Relaxed structures from a DFT study of Os on Cu's site at the 1/2⟨110⟩ edge dislocation in Cu (Fm-3m)

They can include metastable forms and reference structures, such as a clean host or a free molecule. Learned potentials proposed many of the starting structures, and made any amorphous part.

The defect in the dipole's cell (Cu743Os), relaxed in PBEsol with the first 504 atoms held:
744
Lattice="39.2928 0 0 0.0652 24.6673 2.1821 0 0 8.7284" pbc="T T T"
Cu 5.089 1.185 0.643
Cu 7.713 1.241 0.63
Cu 12.999 1.242 0.629
Cu 15.63 1.194 0.639
Cu 10.354 1.254 0.627
Cu 18.799 7.198 0.646
Cu 26.096 0.787 0.714
Cu 28.706 0.751 0.716
Cu 23.487 0.863 0.704
Cu 20.872 0.974 0.684
Cu 2.47 1.083 0.664
Cu 18.251 1.096 0.66
Cu 4.413 7.314 0.707
Cu 16.393 7.328 0.745
Cu 6.801 7.376 0.841
Cu 14.007 7.36 0.882
Cu 9.194 7.347 0.952
Cu 11.606 7.337 0.968
Cu 11.69 3.262 1.247
Cu 1.09 3.043 1.344
Cu 19.637 3.057 1.338
Cu 3.714 3.163 1.313
Cu 6.355 3.248 1.277
Cu 14.358 3.248 1.267
Cu 17.007 3.177 1.303
Cu 9.016 3.266 1.251
Cu 25.071 9.005 1.345
Cu 27.552 8.967 1.328
Cu 27.433 2.8 1.384
Cu 30.016 2.782 1.385
Cu 32.599 2.797 1.386
Cu 35.184 2.846 1.381
Cu 22.25 2.94 1.364
Cu 24.846 2.852 1.379
Cu 37.776 2.931 1.367
Cu 22.6 9.085 1.366
Cu 20.147 9.207 1.397
Cu 3.089 9.328 1.43
Cu 17.708 9.346 1.448
Cu 22.742 15.31 1.433
Cu 5.526 9.432 1.498
Cu 15.269 9.433 1.52
Cu 20.303 15.45 1.482
Cu 15.375 15.643 1.532
Cu 17.848 15.568 1.511
Cu 7.921 15.679 1.546
Cu 12.893 15.679 1.548
Cu 10.399 9.442 1.607
Cu 12.832 9.444 1.587
Cu 7.966 9.455 1.571
Cu 10.407 15.689 1.554
Cu 10.356 5.27 1.825
Cu 13.034 5.269 1.841
Cu 4.961 5.233 1.935
Cu 15.742 5.24 1.909
Cu 7.671 5.276 1.856
Cu 21.044 5.02 2.031
Cu 38.989 5.01 2.039
Cu 2.3 5.124 2.001
Cu 18.425 5.138 1.986
Cu 28.745 4.833 2.072
Cu 31.298 4.831 2.073
Cu 23.625 4.925 2.056
Cu 26.189 4.862 2.068
Cu 33.853 4.858 2.071
Cu 36.414 4.918 2.061
Cu 23.883 11.112 2.106
Cu 26.346 11.054 2.075
Cu 21.429 11.22 2.137
Cu 24.061 17.325 2.143
Cu 18.982 11.357 2.171
Cu 4.266 11.46 2.203
Cu 6.72 11.522 2.248
Cu 16.533 11.468 2.212
Cu 21.652 17.459 2.234
Cu 24.803 23.457 2.235
Cu 22.181 23.559 2.213
Cu 19.561 23.681 2.189
Cu 3.9 23.779 2.171
Cu 16.947 23.789 2.17
Cu 6.506 23.856 2.16
Cu 9.114 23.892 2.158
Cu 11.727 23.894 2.159
Cu 14.338 23.862 2.16
Cu 9.175 11.532 2.286
Cu 11.625 11.528 2.291
Cu 14.078 11.518 2.26
Cu 19.193 17.585 2.266
Cu 6.636 17.729 2.274
Cu 14.188 17.732 2.275
Cu 16.699 17.677 2.273
Cu 9.154 17.755 2.276
Cu 11.671 17.755 2.277
Cu 3.779 1.138 2.835
Cu 6.399 1.22 2.817
Cu 14.316 1.224 2.814
Cu 16.941 1.15 2.831
Cu 9.031 1.251 2.81
Cu 11.678 1.251 2.809
Cu 24.998 6.94 2.784
Cu 27.512 6.899 2.781
Cu 30.03 6.886 2.78
Cu 32.547 6.896 2.782
Cu 35.064 6.934 2.784
Cu 22.495 7.017 2.787
Cu 37.572 7.008 2.784
Cu 0.765 7.115 2.794
Cu 20.02 7.13 2.805
Cu 3.209 7.248 2.841
Cu 25.143 13.148 2.826
Cu 24.791 0.82 2.893
Cu 27.4 0.765 2.898
Cu 22.18 0.915 2.877
Cu 1.16 1.023 2.858
Cu 19.562 1.036 2.854
Cu 17.591 7.269 2.869
Cu 22.69 13.235 2.871
Cu 20.244 13.369 2.907
Cu 17.794 13.494 2.938
Cu 5.608 7.36 2.953
Cu 15.2 7.36 2.996
Cu 5.47 13.57 2.965
Cu 7.936 13.607 2.993
Cu 10.403 13.612 3.007
Cu 12.869 13.604 2.997
Cu 15.334 13.572 2.97
Cu 20.692 19.578 3.042
Cu 18.099 19.684 3.009
Cu 7.864 19.8 2.985
Cu 10.417 19.815 2.985
Cu 12.971 19.803 2.987
Cu 15.529 19.76 2.993
Cu 12.81 7.347 3.118
Cu 7.995 7.365 3.088
Cu 23.334 19.458 3.099
Cu 10.399 7.336 3.155
Cu 7.683 3.263 3.444
Cu 10.353 3.264 3.428
Cu 13.026 3.259 3.437
Cu 20.946 2.996 3.534
Cu 39.077 2.984 3.539
Cu 2.4 3.104 3.512
Cu 18.324 3.12 3.504
Cu 5.032 3.214 3.477
Cu 15.685 3.222 3.467
Cu 23.833 9.04 3.537
Cu 26.311 8.982 3.518
Cu 28.795 8.958 3.506
Cu 26.14 2.821 3.565
Cu 28.725 2.787 3.567
Cu 31.308 2.786 3.568
Cu 33.891 2.817 3.567
Cu 23.549 2.892 3.555
Cu 36.479 2.884 3.558
Cu 21.371 9.142 3.562
Cu 1.87 9.259 3.587
Cu 18.926 9.278 3.602
Cu 4.307 9.389 3.643
Cu 23.96 15.253 3.582
Cu 21.523 15.38 3.643
Cu 14.05 9.445 3.74
Cu 16.489 9.4 3.664
Cu 6.747 9.452 3.719
Cu 19.077 15.513 3.68
Cu 16.613 15.611 3.704
Cu 6.678 15.664 3.721
Cu 9.164 15.687 3.733
Cu 11.65 15.686 3.735
Cu 14.135 15.665 3.723
Cu 22.108 21.536 3.732
Cu 19.487 21.659 3.703
Cu 6.545 21.821 3.673
Cu 14.296 21.827 3.674
Cu 16.885 21.76 3.683
Cu 9.128 21.856 3.671
Cu 11.711 21.858 3.672
Cu 9.183 9.448 3.778
Cu 11.615 9.441 3.786
Cu 24.745 21.429 3.769
Cu 9.018 5.274 4.016
Cu 11.693 5.269 4.009
Cu 17.093 5.196 4.133
Cu 6.315 5.265 4.074
Cu 14.385 5.262 4.051
Cu 24.909 4.889 4.246
Cu 35.132 4.884 4.25
Cu 22.338 4.968 4.228
Cu 37.699 4.961 4.234
Cu 0.993 5.065 4.204
Cu 19.741 5.077 4.194
Cu 3.622 5.183 4.154
Cu 27.468 4.844 4.253
Cu 30.021 4.828 4.255
Cu 32.575 4.841 4.255
Cu 25.114 11.077 4.273
Cu 22.654 11.16 4.304
Cu 20.205 11.288 4.336
Cu 5.203 23.822 4.347
Cu 15.642 23.831 4.346
Cu 7.809 23.879 4.34
Cu 10.42 23.897 4.341
Cu 13.033 23.882 4.341
Cu 17.758 11.419 4.373
Cu 5.492 11.499 4.407
Cu 15.305 11.501 4.418
Cu 22.862 17.388 4.38
Cu 20.428 17.526 4.438
Cu 26.115 23.425 4.424
Cu 23.492 23.503 4.407
Cu 20.87 23.62 4.383
Cu 18.253 23.739 4.361
Cu 7.948 11.531 4.452
Cu 10.4 11.53 4.475
Cu 12.851 11.526 4.461
Cu 17.949 17.636 4.453
Cu 7.895 17.745 4.457
Cu 12.93 17.747 4.459
Cu 15.445 17.709 4.456
Cu 10.413 17.758 4.459
Cu 20.872 0.974 5.048
Cu 2.47 1.083 5.029
Cu 18.251 1.096 5.024
Cu 5.089 1.185 5.007
Cu 7.713 1.241 4.994
Cu 12.999 1.242 4.993
Cu 15.63 1.194 5.003
Cu 10.354 1.254 4.991
Cu 26.254 6.915 4.964
Cu 28.771 6.889 4.962
Cu 31.288 6.888 4.963
Cu 33.806 6.911 4.966
Cu 23.744 6.974 4.967
Cu 36.32 6.966 4.966
Cu 21.253 7.069 4.975
Cu 38.819 7.058 4.969
Cu 1.993 7.179 4.992
Cu 18.799 7.198 5.011
Cu 23.916 13.183 5.031
Cu 26.096 0.787 5.079
Cu 28.706 0.751 5.08
Cu 23.487 0.863 5.068
Cu 4.413 7.314 5.071
Cu 16.393 7.328 5.109
Cu 21.467 13.3 5.072
Cu 19.02 13.436 5.105
Cu 16.565 13.54 5.136
Cu 6.801 7.376 5.206
Cu 14.007 7.36 5.246
Cu 6.703 13.594 5.162
Cu 9.17 13.612 5.185
Cu 11.636 13.61 5.187
Cu 14.101 13.593 5.167
Cu 22.005 19.517 5.248
Cu 19.391 19.634 5.205
Cu 16.812 19.727 5.182
Cu 6.586 19.781 5.169
Cu 9.141 19.811 5.166
Cu 11.694 19.812 5.167
Cu 14.249 19.785 5.171
Cu 9.194 7.347 5.316
Cu 11.606 7.337 5.332
Cu 24.681 19.411 5.322
Cu 6.355 3.248 5.641
Cu 14.358 3.248 5.632
Cu 9.016 3.266 5.615
Cu 11.69 3.262 5.612
Cu 27.433 2.8 5.749
Cu 35.184 2.846 5.746
Cu 22.25 2.94 5.728
Cu 24.846 2.852 5.743
Cu 37.776 2.931 5.731
Cu 1.09 3.043 5.708
Cu 19.637 3.057 5.702
Cu 3.714 3.163 5.677
Cu 17.007 3.177 5.668
Cu 25.071 9.005 5.709
Cu 27.552 8.967 5.693
Cu 22.6 9.085 5.73
Cu 30.016 2.782 5.75
Cu 32.599 2.797 5.75
Cu 20.147 9.207 5.761
Cu 3.089 9.328 5.794
Cu 17.708 9.346 5.812
Cu 22.742 15.31 5.798
Cu 20.303 15.45 5.846
Cu 5.526 9.432 5.862
Cu 15.269 9.433 5.884
Cu 7.966 9.455 5.936
Cu 15.375 15.643 5.896
Cu 17.848 15.568 5.875
Cu 7.921 15.679 5.91
Cu 10.407 15.689 5.918
Cu 12.893 15.679 5.912
Cu 23.424 21.477 5.933
Cu 20.795 21.598 5.898
Cu 18.184 21.713 5.874
Cu 5.251 21.791 5.859
Cu 7.837 21.843 5.854
Cu 13.003 21.847 5.855
Cu 15.589 21.798 5.86
Cu 10.42 21.861 5.854
Cu 10.399 9.442 5.971
Cu 12.832 9.444 5.951
Cu 7.671 5.276 6.22
Cu 10.356 5.27 6.189
Cu 13.034 5.268 6.205
Cu 18.425 5.138 6.35
Cu 4.961 5.233 6.299
Cu 15.742 5.24 6.273
Cu 28.745 4.833 6.436
Cu 31.298 4.831 6.437
Cu 23.625 4.925 6.421
Cu 26.189 4.862 6.432
Cu 33.853 4.858 6.435
Cu 36.414 4.918 6.425
Cu 21.044 5.02 6.395
Cu 38.989 5.01 6.403
Cu 2.3 5.124 6.365
Cu 26.346 11.054 6.439
Cu 23.883 11.112 6.471
Cu 21.429 11.22 6.501
Cu 18.982 11.357 6.535
Cu 24.061 17.325 6.507
Cu 3.9 23.779 6.536
Cu 16.947 23.789 6.534
Cu 6.506 23.856 6.524
Cu 9.114 23.892 6.523
Cu 11.727 23.894 6.523
Cu 14.338 23.862 6.525
Cu 4.266 11.46 6.567
Cu 6.72 11.522 6.612
Cu 9.175 11.532 6.65
Cu 14.078 11.518 6.624
Cu 16.533 11.468 6.577
Cu 21.652 17.459 6.599
Cu 19.193 17.585 6.631
Cu 6.636 17.729 6.638
Cu 14.188 17.732 6.639
Cu 16.699 17.677 6.637
Cu 9.154 17.755 6.641
Cu 11.671 17.755 6.642
Cu 24.803 23.457 6.599
Cu 22.181 23.559 6.577
Cu 19.561 23.681 6.553
Cu 11.625 11.528 6.655
Cu 24.998 6.94 7.148
Cu 27.512 6.899 7.145
Cu 30.03 6.886 7.144
Cu 32.547 6.896 7.146
Cu 35.064 6.934 7.148
Cu 37.572 7.008 7.148
Cu 22.18 0.915 7.241
Cu 1.16 1.023 7.222
Cu 19.562 1.036 7.218
Cu 3.779 1.138 7.199
Cu 6.399 1.22 7.181
Cu 14.316 1.224 7.178
Cu 16.941 1.15 7.195
Cu 9.031 1.251 7.173
Cu 11.678 1.251 7.173
Cu 22.495 7.017 7.151
Cu 0.765 7.115 7.157
Cu 20.02 7.13 7.168
Cu 3.209 7.248 7.204
Cu 17.591 7.269 7.233
Cu 25.143 13.148 7.19
Cu 22.69 13.235 7.235
Cu 24.791 0.82 7.256
Cu 27.4 0.765 7.262
Cu 5.608 7.36 7.316
Cu 20.244 13.369 7.271
Cu 17.794 13.494 7.303
Cu 5.47 13.57 7.33
Cu 15.334 13.572 7.334
Cu 7.864 19.8 7.349
Cu 10.417 19.815 7.349
Cu 15.2 7.36 7.36
Cu 7.936 13.607 7.357
Cu 10.403 13.612 7.371
Cu 12.869 13.604 7.362
Cu 20.692 19.578 7.406
Cu 18.099 19.684 7.374
Cu 12.971 19.803 7.351
Cu 15.529 19.76 7.357
Cu 10.399 7.336 7.519
Cu 12.809 7.347 7.482
Cu 7.995 7.365 7.452
Cu 23.334 19.458 7.463
Cu 5.032 3.214 7.841
Cu 15.685 3.222 7.83
Cu 7.683 3.263 7.808
Cu 10.353 3.264 7.792
Cu 13.026 3.259 7.801
Cu 26.14 2.821 7.929
Cu 28.725 2.787 7.931
Cu 31.308 2.786 7.932
Cu 33.891 2.817 7.931
Cu 23.549 2.892 7.919
Cu 36.479 2.884 7.921
Cu 20.946 2.996 7.898
Cu 39.077 2.984 7.902
Cu 2.4 3.104 7.875
Cu 18.324 3.12 7.868
Cu 23.833 9.04 7.901
Cu 26.311 8.982 7.882
Cu 28.795 8.958 7.869
Cu 21.371 9.142 7.926
Cu 23.96 15.253 7.947
Cu 1.87 9.259 7.951
Cu 18.926 9.278 7.965
Cu 4.307 9.389 8.007
Cu 16.489 9.4 8.028
Cu 21.523 15.379 8.007
Cu 19.077 15.513 8.045
Cu 6.545 21.821 8.037
Cu 14.296 21.827 8.038
Cu 16.885 21.76 8.048
Cu 9.128 21.856 8.036
Cu 11.711 21.858 8.036
Cu 9.183 9.448 8.142
Cu 14.05 9.445 8.104
Cu 6.747 9.452 8.083
Cu 16.613 15.611 8.069
Cu 6.678 15.664 8.086
Cu 9.164 15.687 8.098
Cu 11.65 15.686 8.099
Cu 14.135 15.665 8.088
Cu 24.745 21.429 8.134
Cu 22.108 21.536 8.097
Cu 19.487 21.659 8.067
Cu 11.615 9.441 8.15
Cu 6.315 5.265 8.438
Cu 9.018 5.274 8.38
Cu 11.693 5.269 8.373
Cu 14.385 5.262 8.414
Cu 3.622 5.183 8.518
Cu 17.093 5.196 8.497
Cu 27.468 4.844 8.616
Cu 30.021 4.828 8.618
Cu 32.575 4.841 8.619
Cu 24.909 4.889 8.609
Cu 35.132 4.884 8.613
Cu 22.338 4.968 8.592
Cu 37.699 4.961 8.597
Cu 0.993 5.065 8.568
Cu 19.741 5.077 8.558
Cu 25.114 11.077 8.637
Cu 22.654 11.16 8.668
Cu 20.205 11.288 8.699
Cu 17.758 11.419 8.737
Cu 22.862 17.388 8.744
Cu 20.87 23.62 8.748
Cu 18.253 23.739 8.725
Cu 5.203 23.822 8.711
Cu 15.642 23.831 8.711
Cu 7.809 23.879 8.705
Cu 10.42 23.897 8.706
Cu 13.033 23.882 8.706
Cu 5.492 11.499 8.771
Cu 7.948 11.531 8.816
Cu 10.4 11.53 8.839
Cu 12.851 11.526 8.825
Cu 15.305 11.501 8.782
Cu 20.428 17.526 8.803
Cu 17.949 17.636 8.818
Cu 7.895 17.745 8.822
Cu 12.93 17.747 8.823
Cu 15.445 17.709 8.821
Cu 10.413 17.758 8.824
Cu 26.115 23.425 8.789
Cu 23.492 23.503 8.771
Cu 26.254 6.915 9.328
Cu 28.771 6.889 9.326
Cu 31.288 6.888 9.327
Cu 33.806 6.911 9.329
Cu 23.744 6.974 9.331
Cu 36.32 6.966 9.33
Cu 21.253 7.069 9.338
Cu 38.819 7.058 9.332
Cu 1.993 7.179 9.356
Cu 23.916 13.183 9.396
Cu 21.467 13.3 9.436
Cu 19.02 13.436 9.47
Cu 16.565 13.54 9.501
Cu 6.703 13.594 9.527
Cu 9.17 13.612 9.549
Cu 14.101 13.593 9.532
Cu 16.812 19.727 9.546
Cu 6.586 19.781 9.534
Cu 9.141 19.811 9.531
Cu 11.694 19.812 9.532
Cu 14.249 19.785 9.536
Cu 11.636 13.61 9.552
Cu 22.005 19.517 9.613
Cu 19.391 19.634 9.57
Cu 24.681 19.411 9.687
Cu 18.184 21.713 10.239
Cu 5.251 21.791 10.224
Cu 7.837 21.843 10.218
Cu 13.003 21.847 10.22
Cu 15.589 21.798 10.224
Cu 10.42 21.861 10.219
Cu 23.424 21.477 10.297
Cu 20.795 21.598 10.263
Cu 31.317 0.749 0.717
Cu 33.926 0.787 0.712
Cu 36.534 0.859 0.704
Cu 39.15 0.968 0.689
Cu 30.037 8.953 1.322
Cu 32.525 8.96 1.33
Cu 35.009 8.996 1.344
Cu 37.483 9.075 1.36
Cu 0.648 9.191 1.386
Cu 25.177 15.215 1.362
Cu 34.918 15.197 1.389
Cu 37.362 15.308 1.447
Cu 0.51 15.44 1.486
Cu 2.965 15.558 1.512
Cu 5.438 15.64 1.531
Cu 28.833 17.306 1.915
Cu 31.236 17.291 1.931
Cu 26.441 17.284 2.002
Cu 28.811 11.033 2.054
Cu 31.277 11.027 2.056
Cu 33.745 11.042 2.079
Cu 36.209 11.101 2.106
Cu 38.664 11.208 2.132
Cu 33.616 17.247 2.09
Cu 1.818 11.342 2.165
Cu 36.036 17.348 2.174
Cu 38.466 17.455 2.239
Cu 27.433 23.404 2.245
Cu 30.081 23.383 2.245
Cu 32.714 23.404 2.243
Cu 35.344 23.46 2.232
Cu 37.976 23.566 2.218
Cu 1.292 23.671 2.193
Cu 1.633 17.576 2.272
Cu 4.127 17.67 2.273
Cu 27.596 13.118 2.782
Cu 30.047 13.111 2.767
Cu 32.499 13.106 2.789
Cu 34.955 13.135 2.836
Cu 30.013 0.746 2.898
Cu 32.624 0.764 2.898
Cu 35.231 0.816 2.893
Cu 37.839 0.908 2.877
Cu 37.405 13.231 2.872
Cu 0.56 13.358 2.907
Cu 3.011 13.483 2.937
Cu 0.159 19.571 3.042
Cu 2.743 19.675 3.01
Cu 5.308 19.754 2.992
Cu 36.831 19.47 3.101
Cu 26.04 19.386 3.182
Cu 28.742 19.376 3.227
Cu 31.427 19.365 3.211
Cu 34.121 19.381 3.17
Cu 31.281 8.955 3.507
Cu 33.767 8.973 3.518
Cu 36.248 9.03 3.533
Cu 26.397 15.201 3.505
Cu 28.83 15.201 3.456
Cu 31.262 15.193 3.465
Cu 33.697 15.179 3.534
Cu 38.714 9.13 3.554
Cu 36.14 15.252 3.596
Cu 38.581 15.371 3.648
Cu 1.737 15.502 3.683
Cu 4.2 15.604 3.704
Cu 38.047 21.537 3.738
Cu 1.364 21.651 3.707
Cu 3.959 21.752 3.684
Cu 27.406 21.386 3.798
Cu 30.083 21.377 3.806
Cu 32.749 21.382 3.789
Cu 35.405 21.429 3.76
Cu 27.635 17.296 4.127
Cu 30.04 17.308 4.088
Cu 27.578 11.04 4.244
Cu 30.044 11.03 4.234
Cu 32.511 11.035 4.248
Cu 32.435 17.271 4.179
Cu 34.977 11.065 4.276
Cu 37.437 11.153 4.3
Cu 0.596 11.273 4.33
Cu 25.251 17.289 4.255
Cu 34.835 17.276 4.293
Cu 3.042 11.405 4.365
Cu 37.251 17.385 4.379
Cu 0.395 17.517 4.442
Cu 28.755 23.393 4.428
Cu 31.401 23.391 4.429
Cu 34.033 23.429 4.416
Cu 36.656 23.5 4.404
Cu 39.278 23.611 4.388
Cu 2.598 23.729 4.364
Cu 2.877 17.626 4.454
Cu 5.381 17.704 4.456
Cu 26.369 13.127 4.984
Cu 28.82 13.113 4.95
Cu 31.271 13.109 4.957
Cu 33.726 13.116 4.996
Cu 36.181 13.177 5.037
Cu 31.318 0.75 5.081
Cu 33.929 0.786 5.078
Cu 36.535 0.858 5.067
Cu 39.147 0.964 5.051
Cu 38.633 13.286 5.073
Cu 1.786 13.422 5.104
Cu 4.24 13.532 5.133
Cu 1.45 19.624 5.207
Cu 4.026 19.718 5.181
Cu 35.481 19.411 5.296
Cu 38.137 19.509 5.251
Cu 27.393 19.378 5.393
Cu 30.077 19.375 5.41
Cu 32.756 19.377 5.371
Cu 30.041 15.197 5.632
Cu 30.037 8.952 5.686
Cu 32.525 8.96 5.693
Cu 35.009 8.995 5.708
Cu 37.483 9.075 5.723
Cu 0.649 9.19 5.749
Cu 25.177 15.216 5.725
Cu 27.612 15.198 5.656
Cu 32.476 15.185 5.676
Cu 34.919 15.203 5.743
Cu 37.367 15.296 5.801
Cu 0.514 15.437 5.848
Cu 2.968 15.557 5.877
Cu 5.439 15.64 5.895
Cu 34.078 21.412 5.947
Cu 36.723 21.473 5.931
Cu 0.055 21.588 5.903
Cu 2.662 21.703 5.876
Cu 26.071 21.399 5.968
Cu 28.74 21.383 5.989
Cu 31.415 21.381 5.987
Cu 28.832 17.308 6.272
Cu 31.231 17.292 6.298
Cu 28.81 11.032 6.417
Cu 31.275 11.024 6.419
Cu 33.745 11.04 6.442
Cu 26.441 17.284 6.367
Cu 33.634 17.281 6.4
Cu 36.209 11.101 6.469
Cu 38.666 11.204 6.497
Cu 1.819 11.34 6.528
Cu 36.061 17.314 6.49
Cu 38.471 17.447 6.601
Cu 1.635 17.574 6.63
Cu 4.126 17.669 6.637
Cu 27.432 23.404 6.609
Cu 30.076 23.391 6.612
Cu 32.719 23.408 6.607
Cu 35.347 23.458 6.595
Cu 37.967 23.553 6.577
Cu 1.29 23.67 6.557
Cu 27.595 13.118 7.146
Cu 30.044 13.106 7.129
Cu 37.841 0.909 7.242
Cu 32.497 13.099 7.153
Cu 34.955 13.13 7.197
Cu 37.408 13.224 7.238
Cu 30.011 0.747 7.263
Cu 32.622 0.764 7.263
Cu 35.231 0.818 7.257
Cu 0.562 13.353 7.271
Cu 3.011 13.483 7.301
Cu 0.149 19.565 7.408
Cu 2.741 19.674 7.374
Cu 5.308 19.754 7.356
Cu 26.04 19.385 7.547
Cu 34.13 19.433 7.488
Cu 36.795 19.444 7.464
Cu 28.735 19.376 7.592
Cu 31.415 19.371 7.583
Cu 28.824 15.198 7.819
Cu 31.25 15.178 7.826
Cu 31.281 8.952 7.871
Cu 33.767 8.973 7.882
Cu 36.248 9.03 7.897
Cu 38.714 9.128 7.918
Cu 26.395 15.2 7.87
Cu 33.688 15.168 7.884
Cu 36.145 15.243 7.957
Cu 38.588 15.363 8.011
Cu 1.738 15.501 8.046
Cu 3.958 21.751 8.049
Cu 4.201 15.604 8.069
Cu 35.408 21.449 8.13
Cu 38.034 21.528 8.095
Cu 1.36 21.648 8.068
Cu 27.403 21.387 8.164
Cu 30.079 21.378 8.174
Cu 32.746 21.39 8.155
Cu 27.621 17.297 8.492
Cu 30.009 17.301 8.454
Cu 32.382 17.255 8.517
Cu 27.578 11.04 8.608
Cu 30.044 11.028 8.598
Cu 32.511 11.029 8.612
Cu 34.978 11.063 8.639
Cu 25.244 17.288 8.621
Cu 37.438 11.149 8.665
Cu 0.594 11.273 8.694
Cu 3.041 11.405 8.729
Os 34.827 17.321 8.657
Cu 39.275 23.61 8.748
Cu 2.597 23.728 8.728
Cu 37.296 17.38 8.755
Cu 0.419 17.514 8.805
Cu 2.886 17.626 8.819
Cu 5.385 17.704 8.819
Cu 28.754 23.393 8.793
Cu 31.397 23.393 8.794
Cu 34.031 23.43 8.786
Cu 36.66 23.506 8.77
Cu 26.369 13.127 9.348
Cu 28.82 13.113 9.317
Cu 31.271 13.104 9.319
Cu 33.726 13.108 9.358
Cu 36.182 13.173 9.402
Cu 38.629 13.29 9.437
Cu 1.785 13.422 9.47
Cu 4.239 13.532 9.497
Cu 4.026 19.718 9.545
Cu 38.146 19.518 9.613
Cu 1.453 19.625 9.569
Cu 32.815 19.34 9.721
Cu 35.509 19.475 9.697
Cu 27.394 19.378 9.761
Cu 30.08 19.369 9.773
Cu 27.613 15.198 10.021
Cu 30.044 15.198 9.998
Cu 32.475 15.174 10.039
Cu 2.661 21.704 10.24
Cu 26.071 21.4 10.333
Cu 31.431 21.359 10.341
Cu 34.073 21.408 10.329
Cu 36.742 21.505 10.306
Cu 0.058 21.594 10.265
Cu 28.742 21.38 10.352
